Relaxed structures from a DFT study of the reaction SiMe3(NMe2) → SiMe3* + NMe2* (dissociative adsorption) on bare Pt(111)

They can include metastable forms and reference structures, such as a clean host or a free molecule. Learned potentials proposed many of the starting structures, and made any amorphous part.

A slab (C5H15NPt64Si), relaxed in r2SCAN+rVV10 with the first 32 atoms held:
86
Lattice="11.1024 0 0 -5.5512 9.615 0 0 0 25" pbc="T T F"
Pt 0 1.603 6
Pt 2.776 1.603 6
Pt 5.551 1.603 6
Pt 8.327 1.603 6
Pt -1.388 4.006 6
Pt 1.388 4.006 6
Pt 4.163 4.006 6
Pt 6.939 4.006 6
Pt -2.776 6.41 6
Pt 0 6.41 6
Pt 2.776 6.41 6
Pt 5.551 6.41 6
Pt -4.163 8.814 6
Pt -1.388 8.814 6
Pt 1.388 8.814 6
Pt 4.163 8.814 6
Pt 1.388 0.801 8.266
Pt 4.163 0.801 8.266
Pt 6.939 0.801 8.266
Pt 9.715 0.801 8.266
Pt 0 3.205 8.266
Pt 2.776 3.205 8.266
Pt 5.551 3.205 8.266
Pt 8.327 3.205 8.266
Pt -1.388 5.609 8.266
Pt 1.388 5.609 8.266
Pt 4.163 5.609 8.266
Pt 6.939 5.609 8.266
Pt -2.776 8.012 8.266
Pt 0 8.012 8.266
Pt 2.776 8.012 8.266
Pt 5.551 8.012 8.266
Pt 2.776 0.003 10.506
Pt 5.553 0.003 10.498
Pt 8.318 0.003 10.498
Pt 11.095 0.001 10.505
Pt -1.389 2.405 10.501
Pt 1.385 2.41 10.508
Pt 4.157 2.406 10.503
Pt -0.004 4.816 10.497
Pt 2.782 4.813 10.5
Pt -4.165 7.216 10.504
Pt -1.392 7.209 10.503
Pt 1.384 7.214 10.505
Pt 4.163 7.209 10.5
Pt 6.937 2.432 10.556
Pt 5.576 4.794 10.571
Pt 8.299 4.799 10.558
Pt -0.002 1.608 12.791
Pt 2.761 1.607 12.796
Pt 5.526 1.587 12.763
Pt 8.332 1.591 12.77
Pt -1.367 4.015 12.757
Pt 1.383 4.016 12.788
Pt 4.129 4.009 12.783
Pt -2.766 6.439 12.782
Pt -0.001 6.423 12.795
Pt 2.761 6.424 12.785
Pt 5.527 6.44 12.778
Pt -4.171 8.831 12.782
Pt -1.396 8.819 12.793
Pt 1.381 8.82 12.792
Pt 4.155 8.822 12.791
Pt 6.917 4.034 13.046
H 7.108 1.762 15.161
H 9.022 3.123 15.155
N 7.045 3.877 15.256
H 3.925 5.895 15.348
H 6.187 7.488 15.326
H 5.483 2.435 15.391
H 3.997 4.143 15.382
H -2.183 4.88 15.389
H -3.289 6.84 15.383
C 6.532 2.541 15.667
C 8.477 3.923 15.662
C 4.297 5.046 15.927
C 6.858 6.86 15.918
Si 6.133 5.171 16.219
H 6.647 2.414 16.749
H 8.563 3.768 16.743
H 3.776 5.034 16.889
H -4.074 7.356 16.878
C 6.419 4.778 18.034
H 6.024 3.812 18.349
H 7.462 4.848 18.344
H 5.87 5.543 18.593

A slab (C5H15NPt64Si), relaxed in r2SCAN+rVV10 with the first 32 atoms held:
86
Lattice="11.1024 0 0 -5.5512 9.615 0 0 0 25" pbc="T T F"
Pt 0 1.603 6
Pt 2.776 1.603 6
Pt 5.551 1.603 6
Pt 8.327 1.603 6
Pt -1.388 4.006 6
Pt 1.388 4.006 6
Pt 4.163 4.006 6
Pt 6.939 4.006 6
Pt -2.776 6.41 6
Pt 0 6.41 6
Pt 2.776 6.41 6
Pt 5.551 6.41 6
Pt -4.163 8.814 6
Pt -1.388 8.814 6
Pt 1.388 8.814 6
Pt 4.163 8.814 6
Pt 1.388 0.801 8.266
Pt 4.163 0.801 8.266
Pt 6.939 0.801 8.266
Pt 9.715 0.801 8.266
Pt 0 3.205 8.266
Pt 2.776 3.205 8.266
Pt 5.551 3.205 8.266
Pt 8.327 3.205 8.266
Pt -1.388 5.609 8.266
Pt 1.388 5.609 8.266
Pt 4.163 5.609 8.266
Pt 6.939 5.609 8.266
Pt -2.776 8.012 8.266
Pt 0 8.012 8.266
Pt 2.776 8.012 8.266
Pt 5.551 8.012 8.266
Pt 0.003 0.001 10.502
Pt -1.387 2.401 10.506
Pt 1.394 2.4 10.507
Pt 4.17 2.406 10.501
Pt 6.936 2.406 10.498
Pt -2.77 4.806 10.506
Pt 0.004 4.81 10.507
Pt 2.776 4.804 10.504
Pt -1.393 7.212 10.502
Pt 1.391 7.215 10.496
Pt -2.771 9.611 10.5
Pt 0.001 9.613 10.506
Pt 2.774 9.609 10.496
Pt 5.552 4.834 10.567
Pt 4.187 7.198 10.551
Pt 6.918 7.195 10.563
Pt 0.008 1.604 12.79
Pt 2.782 1.6 12.794
Pt 5.552 1.59 12.788
Pt 8.335 1.595 12.785
Pt -1.37 3.997 12.79
Pt 1.389 3.998 12.792
Pt 4.156 3.977 12.787
Pt 6.957 3.98 12.772
Pt -2.744 6.41 12.783
Pt 0.006 6.407 12.789
Pt 2.751 6.409 12.76
Pt -4.14 8.832 12.773
Pt -1.377 8.816 12.794
Pt 1.386 8.815 12.795
Pt 4.153 8.833 12.764
Pt 5.562 6.396 13.036
H -2.466 6.481 15.05
H 7.275 3.532 15.057
H 3.265 6.608 15.094
H 4.662 8.53 15.141
N 5.379 6.537 15.262
H -4.683 8.392 15.332
H 3.922 4.996 15.439
C 5.462 7.972 15.644
H 5.631 3.393 15.687
C 4.029 6.058 15.66
C 6.621 3.8 15.9
C -2.809 6.409 16.094
Si 6.626 5.617 16.269
H -2.77 7.413 16.522
H -2.076 5.788 16.618
H 3.864 6.243 16.727
H 5.336 8.085 16.726
H 7.015 3.278 16.779
C 6.105 5.787 18.065
H 5.207 5.214 18.302
H 5.96 6.814 18.403
H 6.919 5.367 18.665

A slab (C5H15NPt64Si), relaxed in r2SCAN+rVV10 with the first 32 atoms held:
86
Lattice="11.1024 0 0 -5.5512 9.615 0 0 0 25" pbc="T T F"
Pt 0 1.602 6
Pt 2.776 1.602 6
Pt 5.551 1.602 6
Pt 8.327 1.602 6
Pt -1.388 4.006 6
Pt 1.388 4.006 6
Pt 4.163 4.006 6
Pt 6.939 4.006 6
Pt -2.776 6.41 6
Pt 0 6.41 6
Pt 2.776 6.41 6
Pt 5.551 6.41 6
Pt -4.163 8.814 6
Pt -1.388 8.814 6
Pt 1.388 8.814 6
Pt 4.163 8.814 6
Pt 1.388 0.801 8.266
Pt 4.163 0.801 8.266
Pt 6.939 0.801 8.266
Pt 9.715 0.801 8.266
Pt 0 3.205 8.266
Pt 2.776 3.205 8.266
Pt 5.551 3.205 8.266
Pt 8.327 3.205 8.266
Pt -1.388 5.609 8.266
Pt 1.388 5.609 8.266
Pt 4.163 5.609 8.266
Pt 6.939 5.609 8.266
Pt -2.776 8.012 8.266
Pt 0 8.012 8.266
Pt 2.776 8.012 8.266
Pt 5.551 8.012 8.266
Pt 2.778 0.002 10.505
Pt 5.556 0 10.496
Pt 8.321 0 10.496
Pt 11.099 0.002 10.506
Pt -1.384 2.406 10.503
Pt 1.389 2.411 10.507
Pt 4.161 2.406 10.503
Pt 6.939 2.43 10.549
Pt -0.003 4.812 10.501
Pt 2.78 4.812 10.501
Pt -4.165 7.215 10.506
Pt -1.389 7.206 10.5
Pt 1.388 7.212 10.506
Pt 4.164 7.206 10.5
Pt 5.576 4.795 10.567
Pt 8.304 4.795 10.565
Pt 0.007 1.607 12.79
Pt 2.77 1.606 12.791
Pt 5.539 1.58 12.759
Pt 8.339 1.581 12.759
Pt -1.359 4.016 12.782
Pt 1.388 4.012 12.796
Pt 4.134 4.016 12.783
Pt -2.76 6.436 12.777
Pt 0.008 6.415 12.793
Pt 2.766 6.417 12.792
Pt 5.534 6.438 12.779
Pt -4.163 8.832 12.79
Pt -1.387 8.819 12.787
Pt 1.388 8.809 12.794
Pt 4.163 8.82 12.787
Pt 6.937 4.025 13.034
H 5.769 2.024 15.112
H 8.129 2.035 15.106
H 5.349 6.846 15.056
H -2.733 6.999 15.083
N 6.939 3.785 15.257
H 4.831 3.505 15.368
H 9.048 3.524 15.383
C 5.748 2.984 15.643
C 8.134 2.991 15.646
H -1.732 5.773 15.869
H 4.458 5.687 16.05
C 5.364 6.293 16.008
C -2.649 6.356 15.971
Si 6.931 5.337 16.263
H 5.761 2.781 16.72
H 8.114 2.779 16.721
H -2.525 7.023 16.831
H 5.3 7.044 16.803
C 6.972 4.81 18.066
H 6.125 4.194 18.372
H 7.893 4.298 18.35
H 6.925 5.73 18.655

A slab (C5H15NPt64Si), relaxed in r2SCAN+rVV10 with the first 32 atoms held:
86
Lattice="11.1024 0 0 -5.5512 9.615 0 0 0 25" pbc="T T F"
Pt 0 1.603 6
Pt 2.776 1.603 6
Pt 5.551 1.603 6
Pt 8.327 1.603 6
Pt -1.388 4.006 6
Pt 1.388 4.006 6
Pt 4.163 4.006 6
Pt 6.939 4.006 6
Pt -2.776 6.41 6
Pt 0 6.41 6
Pt 2.776 6.41 6
Pt 5.551 6.41 6
Pt -4.163 8.814 6
Pt -1.388 8.814 6
Pt 1.388 8.814 6
Pt 4.163 8.814 6
Pt 1.388 0.801 8.266
Pt 4.163 0.801 8.266
Pt 6.939 0.801 8.266
Pt 9.715 0.801 8.266
Pt 0 3.205 8.266
Pt 2.776 3.205 8.266
Pt 5.551 3.205 8.266
Pt 8.327 3.205 8.266
Pt -1.388 5.609 8.266
Pt 1.388 5.609 8.266
Pt 4.163 5.609 8.266
Pt 6.939 5.609 8.266
Pt -2.776 8.012 8.266
Pt 0 8.012 8.266
Pt 2.776 8.012 8.266
Pt 5.551 8.012 8.266
Pt 2.775 0.028 10.505
Pt 5.553 0.019 10.503
Pt 11.093 0.01 10.5
Pt -1.39 2.425 10.514
Pt 1.389 2.423 10.503
Pt 4.16 2.441 10.539
Pt 6.93 2.424 10.523
Pt 2.798 4.809 10.532
Pt 8.304 4.818 10.518
Pt -1.381 7.237 10.488
Pt 1.391 7.192 10.497
Pt 4.164 7.195 10.501
Pt 6.917 7.227 10.489
Pt 2.771 9.606 10.475
Pt -0.056 4.795 10.584
Pt 5.582 4.772 10.66
Pt 8.316 1.532 12.695
Pt -2.786 6.542 12.71
Pt -0.001 1.628 12.773
Pt 2.769 1.636 12.803
Pt 5.536 1.625 12.789
Pt 1.38 4.046 12.782
Pt 2.765 6.439 12.808
Pt 0.011 6.479 12.8
Pt 5.525 6.476 12.813
Pt 1.374 8.821 12.788
Pt 4.162 8.821 12.785
Pt -4.177 8.875 12.793
Pt -1.392 8.873 12.795
Pt -1.401 4.088 12.909
Pt 4.133 4.034 13.028
Pt 6.939 4.094 12.978
N 8.387 4.011 14.532
H 8.324 1.89 14.809
H -2.745 6.116 14.895
Si 3.811 4.012 15.345
C 8.467 2.818 15.387
C -2.635 5.168 15.44
H 1.487 3.107 15.585
H 1.473 4.883 15.587
H 5.617 2.302 15.675
H 5.603 5.732 15.703
H 4.018 1.583 15.793
H 3.997 6.438 15.813
H 9.451 2.776 15.864
C 2.021 3.999 15.924
H -1.662 5.168 15.942
C 4.608 2.465 16.057
C 4.591 5.559 16.075
H 7.688 2.865 16.154
H 7.671 5.099 16.186
H 2.022 3.998 17.022
H 4.651 2.536 17.15
H 4.625 5.479 17.168

A slab (C5H15NPt64Si), relaxed in r2SCAN+rVV10 with the first 32 atoms held:
86
Lattice="11.1024 0 0 -5.5512 9.615 0 0 0 25" pbc="T T F"
Pt 0 1.603 6
Pt 2.776 1.603 6
Pt 5.551 1.603 6
Pt 8.327 1.603 6
Pt -1.388 4.006 6
Pt 1.388 4.006 6
Pt 4.163 4.006 6
Pt 6.939 4.006 6
Pt -2.776 6.41 6
Pt 0 6.41 6
Pt 2.776 6.41 6
Pt 5.551 6.41 6
Pt -4.163 8.814 6
Pt -1.388 8.814 6
Pt 1.388 8.814 6
Pt 4.163 8.814 6
Pt 1.388 0.801 8.266
Pt 4.163 0.801 8.266
Pt 6.939 0.801 8.266
Pt 9.715 0.801 8.266
Pt 0 3.205 8.266
Pt 2.776 3.205 8.266
Pt 5.551 3.205 8.266
Pt 8.327 3.205 8.266
Pt -1.388 5.609 8.266
Pt 1.388 5.609 8.266
Pt 4.163 5.609 8.266
Pt 6.939 5.609 8.266
Pt -2.776 8.012 8.266
Pt 0 8.012 8.266
Pt 2.776 8.012 8.266
Pt 5.551 8.012 8.266
Pt 5.564 0.018 10.532
Pt 8.314 0.008 10.502
Pt 1.412 2.389 10.505
Pt 4.195 2.381 10.539
Pt 9.718 2.376 10.489
Pt 0.027 4.8 10.487
Pt 2.795 4.799 10.503
Pt 5.565 4.789 10.522
Pt 8.326 4.782 10.518
Pt -4.145 7.199 10.514
Pt 1.374 7.223 10.497
Pt 4.155 7.211 10.475
Pt -2.757 9.606 10.503
Pt 5.556 9.601 10.5
Pt -1.425 7.168 10.584
Pt 6.925 2.448 10.66
Pt -1.276 3.93 12.71
Pt 5.489 6.435 12.694
Pt 8.373 1.545 12.812
Pt 0.049 1.558 12.793
Pt 2.805 1.578 12.803
Pt 1.441 3.972 12.794
Pt 4.181 3.98 12.789
Pt 0.067 6.383 12.799
Pt 2.779 6.393 12.787
Pt -4.14 8.8 12.774
Pt -1.356 8.784 12.784
Pt 1.41 8.787 12.809
Pt 4.173 8.807 12.787
Pt -2.711 6.357 12.908
Pt 5.564 1.558 13.028
Pt 7.018 3.96 12.978
N 7.67 5.257 14.532
H 5.8 6.261 14.808
H -1.624 4.18 14.896
Si 5.384 1.288 15.346
C -2.388 4.753 15.44
C 6.674 5.919 15.387
H -0.554 8.439 15.594
H -2.096 9.319 15.581
H 7.759 2.007 15.712
H 4.792 3.702 15.677
H 7.592 0.26 15.806
H 3.374 2.67 15.785
H -1.9 5.598 15.935
H 7.128 6.791 15.869
C -1.058 9.35 15.926
C 7.114 1.206 16.076
C 4.431 2.744 16.055
H 6.324 5.218 16.15
H 8.258 4.102 16.192
H -1.064 9.355 17.023
H 4.507 2.745 17.149
H 7.061 1.264 17.17

A slab (C5H15NPt64Si), relaxed in r2SCAN+rVV10 with the first 32 atoms held:
86
Lattice="11.1024 0 0 -5.5512 9.615 0 0 0 25" pbc="T T F"
Pt 0 1.602 6
Pt 2.776 1.602 6
Pt 5.551 1.602 6
Pt 8.327 1.602 6
Pt -1.388 4.006 6
Pt 1.388 4.006 6
Pt 4.163 4.006 6
Pt 6.939 4.006 6
Pt -2.776 6.41 6
Pt 0 6.41 6
Pt 2.776 6.41 6
Pt 5.551 6.41 6
Pt -4.163 8.814 6
Pt -1.388 8.814 6
Pt 1.388 8.814 6
Pt 4.163 8.814 6
Pt 1.388 0.801 8.266
Pt 4.163 0.801 8.266
Pt 6.939 0.801 8.266
Pt 9.715 0.801 8.266
Pt 0 3.205 8.266
Pt 2.776 3.205 8.266
Pt 5.551 3.205 8.266
Pt 8.327 3.205 8.266
Pt -1.388 5.609 8.266
Pt 1.388 5.609 8.266
Pt 4.163 5.609 8.266
Pt 6.939 5.609 8.266
Pt -2.776 8.012 8.266
Pt 0 8.012 8.266
Pt 2.776 8.012 8.266
Pt 5.551 8.012 8.266
Pt 1.375 2.407 10.5
Pt 4.139 2.414 10.488
Pt 6.919 2.418 10.517
Pt 9.695 2.394 10.513
Pt 0.006 4.816 10.474
Pt 2.79 4.815 10.501
Pt 8.305 4.805 10.522
Pt -1.403 7.199 10.503
Pt 1.406 7.218 10.497
Pt 4.174 7.191 10.531
Pt 6.904 7.195 10.539
Pt -2.799 9.601 10.505
Pt -0.019 9.595 10.486
Pt 5.535 9.603 10.503
Pt 8.309 0.054 10.583
Pt 5.598 4.798 10.658
Pt 5.433 1.544 12.708
Pt -1.333 4.049 12.692
Pt -0.022 1.589 12.772
Pt 2.716 1.582 12.791
Pt 1.38 4.002 12.785
Pt 4.094 3.996 12.811
Pt -2.804 6.409 12.788
Pt -0.014 6.416 12.787
Pt 2.744 6.404 12.808
Pt -4.196 8.8 12.802
Pt -1.441 8.785 12.794
Pt 1.333 8.768 12.799
Pt 4.125 8.8 12.782
Pt 8.25 1.571 12.908
Pt 6.864 3.961 12.978
Pt 5.51 6.421 13.028
N 7.659 2.748 14.531
H -1.638 3.862 14.811
H 5.819 1.725 14.892
Si 5.364 6.714 15.345
C 6.695 2.1 15.438
C 8.732 3.274 15.387
H 3.44 8.302 15.589
H 4.983 9.18 15.576
H 4.781 4.303 15.717
H -3.364 5.989 15.69
H 3.357 5.331 15.799
H -3.522 7.738 15.778
H 7.18 1.256 15.938
H 9.26 2.442 15.864
C 4.481 8.272 15.922
C 4.413 5.266 16.075
C 7.101 6.796 16.057
H 6.359 2.824 16.186
H 8.301 3.924 16.154
H 4.487 8.276 17.019
H 4.485 5.287 17.169
H 7.058 6.742 17.151
